Relaxed structures: I41/amd Sn(101) on P63/mmc TaS2(0001)

2 cells of Sn(101) on 4 of TaS2(0001), with [010] along [1-100]; the film is strained by −0.1% and −1.4% in the plane and +0.9% along its normal. The learned potential PET-MAD placed the film on the substrate, for up to three pairs of terminations. DFT then relaxed up to 6 Å on each side of the interface, with the rest of the substrate held and the rest of the film rigid, and the same atoms of each slab alone.

The strained slab of I41/amd Sn(101) alone (Sn20), relaxed in r2SCAN+rVV10:
20
Lattice="0 5.7538 0 -6.6439 0 0 0 0 25.6" pbc="T T F"
Sn -4.343 0.99 6.887
Sn -1.033 3.866 6.861
Sn -1.478 0.99 7.622
Sn -4.818 3.867 7.625
Sn -2.534 3.867 9.546
Sn -5.86 0.99 9.561
Sn -2.921 0.99 10.353
Sn -6.245 3.867 10.36
Sn -0.716 0.99 12.439
Sn -4.038 3.867 12.439
Sn -4.432 0.989 13.177
Sn -1.11 3.866 13.177
Sn -2.215 0.988 15.25
Sn -5.537 3.865 15.25
Sn -5.938 0.991 16.023
Sn -2.616 3.868 16.023
Sn -3.599 0.985 18.008
Sn -0.277 3.862 18.008
Sn -0.725 0.987 18.739
Sn -4.047 3.864 18.739
